Relaxed structures from a DFT study of OH on an outer site of N in free-standing monolayer MoSi2N4

They can include metastable forms and reference structures, such as a clean host or a free molecule. Learned potentials proposed many of the starting structures, and made any amorphous part.

A slab (HMo36N143OSi72), relaxed in r2SCAN+rVV10:
253
Lattice="17.3378 0 0 -8.6689 15.015 0 0 0 23" pbc="T T F"
N 1.442 0.833 7.069
N 4.34 0.833 7.073
N 7.226 0.835 7.09
N 10.114 0.835 7.092
N 13.003 0.835 7.09
N 15.891 0.835 7.082
N 0 3.339 7.086
N 2.891 3.342 7.073
N 5.78 3.338 7.091
N 8.67 3.338 7.094
N 11.559 3.338 7.095
N 14.448 3.338 7.092
N -1.445 5.84 7.093
N 1.445 5.842 7.087
N 4.336 5.841 7.09
N 7.225 5.84 7.094
N 10.115 5.84 7.096
N 13.003 5.84 7.096
N -2.89 8.342 7.095
N 0 8.343 7.092
N 2.89 8.343 7.089
N 5.78 8.342 7.092
N 8.67 8.342 7.095
N 11.559 8.342 7.096
N -4.334 10.844 7.093
N -1.445 10.844 7.092
N 1.445 10.844 7.09
N 4.334 10.844 7.089
N 7.224 10.844 7.09
N 10.115 10.844 7.092
N -5.777 13.346 7.086
N -2.887 13.346 7.087
N 0.001 13.347 7.089
N 2.889 13.347 7.089
N 5.777 13.346 7.085
N 8.668 13.345 7.082
Si 0.001 1.669 7.577
Si 2.891 1.67 7.555
Si 5.779 1.668 7.588
Si 8.668 1.669 7.588
Si 11.558 1.669 7.587
Si 14.449 1.669 7.582
Si -1.443 4.171 7.586
Si 1.447 4.172 7.583
Si 4.334 4.171 7.588
Si 7.223 4.171 7.589
Si 10.113 4.171 7.59
Si 13.004 4.172 7.59
Si -2.889 6.674 7.59
Si 0.001 6.674 7.586
Si 2.89 6.674 7.584
Si 5.779 6.673 7.588
Si 8.669 6.673 7.59
Si 11.559 6.674 7.591
Si -4.334 9.177 7.59
Si -1.444 9.176 7.588
Si 1.445 9.176 7.585
Si 4.335 9.176 7.585
Si 7.224 9.176 7.587
Si 10.114 9.177 7.59
Si -5.778 11.68 7.586
Si -2.889 11.68 7.586
Si 0 11.679 7.585
Si 2.889 11.678 7.584
Si 5.779 11.678 7.583
Si 8.669 11.679 7.583
Si -7.223 14.183 7.577
Si -4.332 14.183 7.583
Si -1.444 14.182 7.584
Si 1.445 14.181 7.585
Si 4.334 14.181 7.583
Si 7.223 14.181 7.575
N 0.001 1.666 9.309
N 2.892 1.67 9.283
N 5.777 1.665 9.32
N 8.668 1.67 9.322
N 11.559 1.67 9.323
N 14.449 1.67 9.318
N -1.444 4.17 9.321
N 1.451 4.173 9.316
N 4.33 4.171 9.32
N 7.224 4.171 9.324
N 10.114 4.172 9.325
N 13.005 4.172 9.325
N -2.889 6.673 9.325
N 0.001 6.672 9.321
N 2.89 6.676 9.319
N 5.78 6.673 9.322
N 8.67 6.674 9.325
N 11.559 6.674 9.326
N -4.335 9.177 9.325
N -1.445 9.176 9.323
N 1.445 9.177 9.32
N 4.335 9.176 9.32
N 7.225 9.176 9.323
N 10.115 9.177 9.325
N -5.779 11.68 9.321
N -2.891 11.68 9.321
N 0.001 11.679 9.32
N 2.89 11.679 9.319
N 5.779 11.678 9.318
N 8.671 11.679 9.319
N -7.226 14.184 9.309
N -4.33 14.186 9.316
N -1.443 14.181 9.319
N 1.445 14.182 9.32
N 4.333 14.181 9.318
N 7.22 14.179 9.31
Mo 17.335 -0.001 10.544
Mo 2.892 0.031 10.55
Mo 5.78 0.001 10.562
Mo 8.669 0.001 10.565
Mo 11.558 0 10.565
Mo 14.447 0 10.56
Mo -1.441 2.503 10.56
Mo 1.473 2.49 10.55
Mo 4.309 2.488 10.562
Mo 7.22 2.503 10.566
Mo 10.113 2.503 10.567
Mo 13.005 2.502 10.567
Mo -2.886 5.004 10.57
Mo 0.005 5.001 10.564
Mo 2.891 5.006 10.562
Mo 5.777 5.002 10.566
Mo 8.668 5.005 10.569
Mo 11.559 5.005 10.57
Mo -4.333 7.508 10.57
Mo -1.443 7.507 10.566
Mo 1.446 7.508 10.564
Mo 4.335 7.508 10.565
Mo 7.224 7.507 10.567
Mo 10.114 7.509 10.57
Mo -5.779 10.014 10.57
Mo -2.889 10.012 10.566
Mo 0.001 10.011 10.565
Mo 2.89 10.01 10.564
Mo 5.779 10.01 10.565
Mo 8.669 10.012 10.567
Mo -7.223 12.516 10.561
Mo -4.336 12.519 10.564
Mo -1.445 12.514 10.564
Mo 1.445 12.513 10.564
Mo 4.334 12.513 10.563
Mo 7.223 12.512 10.56
N 0.025 1.653 11.794
N 2.881 1.664 11.763
N 5.764 1.662 11.809
N 8.668 1.668 11.81
N 11.56 1.668 11.811
N 14.453 1.666 11.809
N -1.436 4.165 11.813
N 1.459 4.159 11.808
N 4.321 4.161 11.809
N 7.22 4.169 11.813
N 10.114 4.17 11.813
N 13.006 4.169 11.814
N -2.886 6.673 11.813
N 0.002 6.672 11.808
N 2.89 6.675 11.807
N 5.779 6.673 11.81
N 8.668 6.674 11.813
N 11.56 6.674 11.815
N -4.334 9.179 11.813
N -1.444 9.177 11.81
N 1.445 9.176 11.809
N 4.335 9.177 11.809
N 7.224 9.178 11.811
N 10.114 9.18 11.814
N -5.78 11.69 11.813
N -2.89 11.681 11.808
N 0 11.679 11.809
N 2.89 11.679 11.808
N 5.78 11.68 11.807
N 8.669 11.684 11.809
N -7.225 14.211 11.794
N -4.338 14.2 11.808
N -1.444 14.181 11.807
N 1.445 14.181 11.809
N 4.336 14.181 11.807
N 7.225 14.182 11.799
Si -0.04 1.691 13.478
Si 5.77 1.672 13.528
Si 8.665 1.668 13.542
Si 11.556 1.669 13.545
Si 14.443 1.669 13.54
Si -1.442 4.171 13.544
Si 1.46 4.163 13.527
Si 4.332 4.161 13.528
Si 7.221 4.17 13.546
Si 10.112 4.171 13.547
Si 13.004 4.171 13.547
Si -2.887 6.673 13.547
Si 0.004 6.672 13.54
Si 2.891 6.67 13.541
Si 5.777 6.671 13.542
Si 8.668 6.673 13.547
Si 11.559 6.674 13.548
Si -4.334 9.178 13.547
Si -1.444 9.177 13.544
Si 1.445 9.175 13.542
Si 4.334 9.174 13.543
Si 7.223 9.174 13.544
Si 10.114 9.176 13.547
Si -5.778 11.681 13.544
Si -2.889 11.683 13.54
Si -0.001 11.68 13.543
Si 2.888 11.678 13.542
Si 5.777 11.677 13.54
Si 8.667 11.674 13.539
Si -7.225 14.136 13.479
Si -4.334 14.198 13.527
Si -1.447 14.184 13.541
Si 1.443 14.182 13.543
Si 4.332 14.18 13.54
Si 7.218 14.178 13.525
O 1.391 0.804 14.012
N 7.219 0.837 14.033
N 10.113 0.835 14.041
N 13.005 0.833 14.042
N 15.906 0.833 14.032
N 0.017 3.315 14.042
N 5.773 3.333 14.043
N 8.667 3.336 14.043
N 11.56 3.336 14.043
N 14.453 3.334 14.044
N -1.44 5.835 14.043
N 1.445 5.832 14.033
N 4.334 5.834 14.033
N 7.223 5.838 14.043
N 10.114 5.84 14.045
N 13.005 5.839 14.045
N -2.889 8.342 14.043
N 0 8.34 14.04
N 2.889 8.34 14.04
N 5.779 8.341 14.041
N 8.669 8.344 14.043
N 11.559 8.344 14.045
N -1.446 10.846 14.04
N 1.444 10.844 14.039
N 4.334 10.844 14.039
N 7.224 10.847 14.041
N -4.336 10.851 14.043
N 10.114 10.851 14.044
N -0.002 13.348 14.04
N 2.89 13.347 14.039
N 5.782 13.348 14.037
N -5.79 13.373 14.042
N -2.896 13.351 14.033
N 8.674 13.359 14.032
N 4.358 0.821 14.104
N 2.89 3.364 14.104
Si 2.925 1.689 14.491
H 2.667 1.541 15.931

A slab (HMo36N143OSi72, charge +1, net moment 1 μB), relaxed in r2SCAN+rVV10:
253
Lattice="17.3378 0 0 -8.6689 15.015 0 0 0 23" pbc="T T F"
N 1.441 0.832 7.028
N 4.342 0.832 7.031
N 15.891 0.835 7.048
N 2.891 3.344 7.031
N 5.777 13.346 7.05
N 8.668 13.345 7.048
N 7.227 0.834 7.054
N 10.115 0.836 7.057
N 13.003 0.835 7.056
N 0.001 3.339 7.051
N 5.78 3.338 7.055
N 8.67 3.338 7.06
N 11.559 3.338 7.061
N 14.449 3.338 7.058
N -1.445 5.84 7.06
N 1.445 5.843 7.052
N 4.336 5.842 7.054
N 7.225 5.84 7.061
N 10.115 5.84 7.062
N 13.003 5.84 7.062
N -2.89 8.342 7.061
N 0 8.342 7.058
N 2.89 8.344 7.054
N 5.781 8.342 7.058
N 8.67 8.342 7.061
N 11.559 8.342 7.062
N -4.334 10.844 7.06
N -1.445 10.844 7.058
N 1.445 10.845 7.054
N 4.334 10.844 7.054
N 7.225 10.844 7.057
N 10.115 10.844 7.059
N -5.778 13.347 7.051
N -2.887 13.345 7.052
N 0.002 13.346 7.053
N 2.889 13.347 7.053
Si 0.001 1.668 7.531
Si 2.892 1.67 7.497
Si 5.781 1.668 7.539
Si 8.67 1.669 7.545
Si 11.559 1.67 7.546
Si 14.448 1.669 7.541
Si -1.443 4.171 7.544
Si 1.448 4.173 7.536
Si 4.334 4.173 7.539
Si 7.224 4.171 7.547
Si 10.114 4.172 7.549
Si 13.004 4.172 7.549
Si -2.89 6.674 7.549
Si 0.001 6.674 7.545
Si 2.89 6.676 7.541
Si 5.78 6.674 7.546
Si 8.67 6.674 7.55
Si -4.334 9.176 7.549
Si -1.445 9.176 7.547
Si 1.445 9.177 7.544
Si 4.335 9.177 7.544
Si 7.225 9.176 7.547
Si 10.115 9.176 7.549
Si -5.778 11.68 7.544
Si -2.889 11.679 7.545
Si 0.001 11.679 7.543
Si 2.89 11.679 7.542
Si 5.779 11.678 7.541
Si 8.669 11.678 7.542
Si -7.224 14.182 7.531
Si -4.331 14.182 7.536
Si -1.442 14.181 7.54
Si 1.445 14.181 7.543
Si 4.334 14.181 7.541
Si 7.222 14.18 7.532
Si 11.559 6.674 7.551
N 2.893 1.67 9.228
N -0.002 1.664 9.27
N 5.782 1.664 9.278
N 8.67 1.669 9.284
N 11.559 1.67 9.284
N 14.449 1.67 9.282
N -1.442 4.169 9.284
N 1.451 4.176 9.275
N 4.331 4.176 9.278
N 7.222 4.17 9.286
N 10.114 4.172 9.288
N 13.005 4.172 9.288
N -2.889 6.672 9.288
N 0.001 6.673 9.284
N 2.89 6.678 9.279
N 5.78 6.674 9.285
N 8.67 6.674 9.288
N 11.559 6.674 9.289
N -4.336 9.177 9.288
N -1.445 9.176 9.285
N 1.445 9.178 9.281
N 4.335 9.178 9.282
N 7.226 9.176 9.285
N 10.115 9.178 9.288
N -5.78 11.682 9.285
N -2.89 11.68 9.284
N 0.001 11.678 9.281
N 2.89 11.679 9.28
N 5.778 11.678 9.279
N 8.67 11.678 9.282
N -7.229 14.182 9.27
N -4.327 14.184 9.275
N -1.44 14.18 9.279
N 1.446 14.181 9.281
N 4.333 14.181 9.279
N 7.218 14.178 9.272
Mo 2.893 0.029 10.502
Mo 8.671 -0.001 10.523
Mo 11.559 0 10.524
Mo 14.446 -0.001 10.519
Mo -1.443 2.499 10.521
Mo 1.471 2.492 10.502
Mo 4.312 2.49 10.511
Mo 7.222 2.499 10.525
Mo 10.115 2.503 10.528
Mo 13.004 2.503 10.527
Mo -2.885 5.003 10.531
Mo 0.006 5.004 10.524
Mo 2.891 5.011 10.519
Mo 5.775 5.006 10.525
Mo 8.666 5.004 10.53
Mo 11.559 5.005 10.531
Mo -4.334 7.508 10.532
Mo -1.444 7.508 10.527
Mo 1.445 7.51 10.523
Mo 4.335 7.51 10.524
Mo 7.225 7.509 10.528
Mo 10.114 7.509 10.532
Mo -5.779 10.015 10.531
Mo -2.889 10.011 10.527
Mo 0.001 10.011 10.525
Mo 2.89 10.012 10.524
Mo 5.779 10.011 10.525
Mo 8.669 10.011 10.528
Mo -7.226 12.517 10.521
Mo -4.332 12.519 10.524
Mo -1.443 12.512 10.523
Mo 1.446 12.513 10.524
Mo 4.334 12.512 10.523
Mo 7.222 12.511 10.52
Mo -2.884 15.013 10.519
Mo 8.662 15.011 10.504
N 2.887 1.667 11.665
N 0.027 1.65 11.751
N 5.764 1.66 11.762
N 8.668 1.667 11.766
N 11.56 1.667 11.77
N 14.452 1.665 11.767
N -1.434 4.164 11.772
N 1.462 4.159 11.763
N 4.319 4.162 11.762
N 7.217 4.167 11.77
N 10.113 4.17 11.773
N 13.006 4.169 11.773
N -2.886 6.672 11.773
N 0.002 6.672 11.765
N 2.889 6.676 11.764
N 5.778 6.674 11.766
N 8.668 6.674 11.773
N 11.559 6.674 11.775
N -4.334 9.18 11.773
N -1.444 9.177 11.769
N 1.445 9.177 11.767
N 4.334 9.178 11.768
N 7.224 9.178 11.771
N 10.114 9.18 11.774
N -5.78 11.693 11.772
N -2.89 11.682 11.765
N 0.001 11.679 11.767
N 2.89 11.679 11.767
N 5.779 11.68 11.766
N 8.668 11.684 11.767
N -7.227 14.214 11.751
N -4.336 14.202 11.763
N -1.442 14.18 11.763
N 1.446 14.181 11.767
N 4.335 14.181 11.766
N 7.223 14.181 11.757
Si -0.035 1.692 13.441
Si -7.222 14.14 13.441
Si 5.763 1.673 13.487
Si 8.663 1.668 13.502
Si 11.556 1.669 13.506
Si 14.443 1.67 13.501
Si -1.444 4.171 13.506
Si 1.459 4.157 13.488
Si 4.33 4.155 13.487
Si 7.221 4.169 13.507
Si 10.112 4.171 13.509
Si 13.003 4.171 13.509
Si -2.888 6.673 13.509
Si 0.004 6.671 13.501
Si 2.89 6.67 13.5
Si 5.776 6.669 13.503
Si 8.668 6.672 13.51
Si 11.558 6.674 13.511
Si -4.334 9.178 13.509
Si -1.444 9.177 13.506
Si 1.445 9.175 13.504
Si 4.333 9.174 13.504
Si 7.223 9.174 13.507
Si 10.114 9.176 13.51
Si -5.779 11.68 13.506
Si -2.89 11.684 13.501
Si -0.001 11.68 13.504
Si 2.888 11.678 13.503
Si 5.777 11.677 13.502
Si 8.667 11.674 13.501
Si -4.339 14.2 13.488
Si -1.448 14.184 13.5
Si 1.442 14.181 13.504
Si 4.331 14.18 13.501
Si 7.218 14.178 13.486
O 1.409 0.814 13.978
N 7.212 0.838 13.984
N 10.11 0.835 13.995
N 13.006 0.834 13.996
N 15.91 0.834 13.986
N 0.017 3.314 13.998
N 5.77 3.331 13.997
N 8.665 3.335 13.997
N 11.559 3.336 13.999
N 14.454 3.334 13.999
N -1.439 5.834 13.998
N 1.446 5.826 13.984
N 4.331 5.827 13.984
N 7.221 5.836 13.997
N 10.113 5.839 14.001
N 13.005 5.839 14.001
N -2.889 8.343 13.999
N 0 8.339 13.994
N 2.889 8.338 13.994
N 5.778 8.339 13.995
N 8.668 8.343 14
N 11.559 8.344 14.001
N -1.448 10.847 13.994
N 1.443 10.844 13.994
N 4.334 10.844 13.994
N 7.225 10.848 13.996
N -4.337 10.853 13.998
N 10.114 10.852 13.999
N -0.005 13.349 13.994
N 2.889 13.347 13.994
N 5.782 13.349 13.992
N -5.79 13.374 13.998
N -2.9 13.355 13.984
N 8.677 13.363 13.986
N 4.338 0.83 14.057
N 2.887 3.342 14.058
Si 2.929 1.691 14.537
H 2.675 1.542 15.972

A slab (HMo36N143OSi72, charge +2), relaxed in HSE06:
253
Lattice="17.2989 0 0 -8.6494 14.9813 0 0 0 23" pbc="T T F"
N 1.436 0.829 7.022
N 4.333 0.829 7.024
N 15.855 0.833 7.046
N 0.001 3.33 7.049
N 2.884 3.338 7.024
N 1.441 5.83 7.049
N 2.884 8.325 7.048
N 1.442 10.82 7.047
N 4.325 10.82 7.047
N -5.765 13.317 7.049
N -2.88 13.315 7.049
N 0.002 13.316 7.047
N 2.883 13.317 7.047
N 5.764 13.316 7.044
N 8.648 13.315 7.046
N 7.211 0.832 7.05
N 10.092 0.834 7.052
N 12.974 0.834 7.051
N 5.767 3.33 7.051
N 8.65 3.33 7.056
N 11.533 3.331 7.055
N 14.417 3.331 7.055
N -1.442 5.826 7.056
N 4.326 5.829 7.05
N 7.209 5.826 7.056
N 10.092 5.827 7.056
N 12.974 5.827 7.056
N -2.884 8.323 7.055
N -0.001 8.323 7.052
N 5.768 8.323 7.053
N 8.651 8.323 7.055
N 11.533 8.323 7.056
N -4.325 10.82 7.056
N -1.442 10.819 7.052
N 7.209 10.819 7.051
N 10.093 10.82 7.055
Si 0 1.664 7.52
Si 2.885 1.666 7.476
Si 5.768 1.663 7.526
Si 8.652 1.665 7.534
Si 11.533 1.666 7.535
Si 14.415 1.666 7.531
Si -1.441 4.162 7.534
Si 1.444 4.164 7.523
Si 4.325 4.164 7.526
Si 7.208 4.162 7.536
Si 10.092 4.163 7.538
Si 12.974 4.163 7.538
Si -2.884 6.659 7.538
Si 0 6.66 7.534
Si 2.884 6.662 7.529
Si 5.768 6.66 7.534
Si 8.651 6.659 7.538
Si 11.533 6.659 7.539
Si -4.325 9.155 7.538
Si -1.442 9.155 7.535
Si 1.442 9.157 7.531
Si 4.325 9.156 7.531
Si 7.209 9.155 7.535
Si 10.092 9.155 7.538
Si -5.765 11.653 7.534
Si -2.882 11.651 7.534
Si 0.001 11.652 7.531
Si 2.883 11.652 7.53
Si 5.765 11.651 7.529
Si 8.65 11.651 7.531
Si -7.209 14.15 7.52
Si -1.438 14.148 7.529
Si 1.443 14.149 7.531
Si 4.323 14.149 7.529
Si 7.205 14.147 7.521
Si -4.321 14.15 7.523
N 2.886 1.666 9.211
N -0.003 1.659 9.266
N 5.772 1.658 9.272
N 8.651 1.665 9.279
N 11.534 1.666 9.277
N 14.416 1.666 9.276
N -1.437 4.159 9.279
N 1.448 4.169 9.27
N 4.322 4.169 9.272
N 7.205 4.16 9.28
N 10.091 4.163 9.28
N 12.976 4.162 9.281
N -2.883 6.657 9.28
N 0.001 6.658 9.278
N 2.884 6.665 9.272
N 5.767 6.66 9.279
N 8.65 6.658 9.28
N 11.533 6.659 9.282
N -4.326 9.156 9.28
N -1.442 9.155 9.277
N 1.442 9.158 9.273
N 4.325 9.158 9.273
N 7.21 9.156 9.277
N 10.092 9.157 9.281
N -5.767 11.657 9.279
N -2.883 11.653 9.278
N 0.002 11.651 9.273
N 2.883 11.652 9.272
N 5.764 11.651 9.271
N 8.65 11.652 9.276
N -7.215 14.149 9.266
N -1.435 14.146 9.272
N 1.444 14.148 9.273
N 4.322 14.148 9.271
N 7.2 14.145 9.265
N -4.316 14.151 9.27
Mo 2.887 0.028 10.477
Mo 1.468 2.486 10.477
Mo 4.304 2.485 10.484
Mo 7.209 2.49 10.503
Mo 10.093 2.497 10.505
Mo 12.973 2.497 10.506
Mo 15.858 2.49 10.5
Mo -2.878 4.991 10.509
Mo 0.008 4.995 10.502
Mo 2.885 5.005 10.496
Mo 5.761 4.998 10.503
Mo 8.646 4.992 10.508
Mo 11.533 4.994 10.509
Mo -4.324 7.491 10.509
Mo -1.442 7.492 10.505
Mo 1.442 7.495 10.501
Mo 4.325 7.496 10.501
Mo 7.209 7.493 10.505
Mo 10.091 7.492 10.509
Mo -5.766 9.994 10.509
Mo -2.882 9.987 10.505
Mo 0.002 9.989 10.502
Mo 2.883 9.99 10.501
Mo 5.765 9.989 10.502
Mo 8.649 9.987 10.506
Mo -4.319 12.491 10.502
Mo -1.437 12.482 10.5
Mo 1.444 12.484 10.501
Mo 4.323 12.484 10.5
Mo 7.204 12.482 10.498
Mo 10.086 12.489 10.5
Mo -2.872 14.977 10.496
Mo 0.004 14.979 10.501
Mo 2.883 14.98 10.502
Mo 5.762 14.979 10.498
Mo 8.637 14.974 10.483
N 2.884 1.665 11.592
N 0.026 1.644 11.713
N 5.753 1.653 11.721
N 8.65 1.662 11.727
N 11.534 1.663 11.734
N 14.419 1.66 11.729
N -1.429 4.153 11.734
N 1.46 4.152 11.723
N 4.309 4.156 11.721
N 7.199 4.156 11.732
N 10.09 4.16 11.736
N 12.977 4.159 11.737
N -2.88 6.657 11.737
N 0.003 6.658 11.727
N 2.883 6.664 11.725
N 5.764 6.66 11.727
N 8.648 6.658 11.736
N 11.533 6.659 11.738
N -4.324 9.159 11.737
N -1.441 9.156 11.732
N 1.442 9.157 11.73
N 4.324 9.158 11.731
N 7.207 9.157 11.734
N 10.091 9.159 11.737
N -5.767 11.668 11.734
N -2.882 11.655 11.727
N 0.002 11.652 11.73
N 2.884 11.652 11.73
N 5.765 11.652 11.729
N 8.647 11.657 11.729
N -1.437 14.146 11.725
N 1.443 14.148 11.73
N 4.324 14.148 11.729
N 7.204 14.147 11.719
N -7.213 14.182 11.713
N -4.324 14.17 11.723
Si -0.032 1.686 13.41
Si -7.205 14.111 13.41
Si 5.748 1.669 13.453
Si 8.644 1.664 13.469
Si 11.529 1.665 13.473
Si 14.411 1.666 13.467
Si 1.456 4.147 13.455
Si 4.319 4.143 13.453
Si -1.441 4.161 13.473
Si 7.205 4.16 13.473
Si 10.089 4.161 13.476
Si 12.973 4.162 13.476
Si -2.883 6.658 13.476
Si 0.003 6.656 13.467
Si 2.883 6.655 13.466
Si 5.763 6.653 13.469
Si 8.649 6.657 13.476
Si 11.532 6.658 13.479
Si -4.325 9.156 13.476
Si -1.442 9.155 13.472
Si 1.441 9.154 13.47
Si 4.323 9.153 13.471
Si 7.206 9.153 13.473
Si 10.091 9.154 13.476
Si 5.763 11.65 13.468
Si 8.648 11.648 13.468
Si -5.766 11.653 13.473
Si -2.884 11.656 13.467
Si -0.001 11.653 13.47
Si 2.881 11.651 13.47
Si 1.439 14.149 13.47
Si 4.321 14.148 13.468
Si 7.2 14.145 13.453
Si -4.331 14.169 13.455
Si -1.444 14.151 13.466
O 1.412 0.815 13.946
N 7.193 0.836 13.942
N 15.876 0.832 13.945
N 1.443 5.811 13.943
N 4.321 5.811 13.942
N -2.895 13.325 13.943
N 8.658 13.334 13.944
N 4.32 0.832 14.018
N 10.086 0.833 13.955
N 12.977 0.831 13.957
N 0.018 3.306 13.958
N 2.88 3.325 14.019
N 5.756 3.323 13.956
N 8.644 3.327 13.957
N 11.533 3.328 13.961
N 14.422 3.326 13.96
N -1.436 5.82 13.959
N 7.204 5.823 13.957
N 10.09 5.825 13.962
N 12.976 5.825 13.963
N -2.883 8.323 13.96
N 0 8.319 13.954
N 2.882 8.318 13.955
N 5.764 8.319 13.955
N 8.649 8.324 13.961
N 11.533 8.325 13.963
N -4.327 10.828 13.959
N -1.445 10.823 13.954
N 1.44 10.819 13.956
N 4.324 10.819 13.956
N 7.208 10.823 13.957
N 10.091 10.827 13.96
N -5.777 13.344 13.958
N -0.005 13.319 13.955
N 2.882 13.317 13.956
N 5.769 13.318 13.953
Si 2.926 1.689 14.547
H 2.669 1.54 15.978
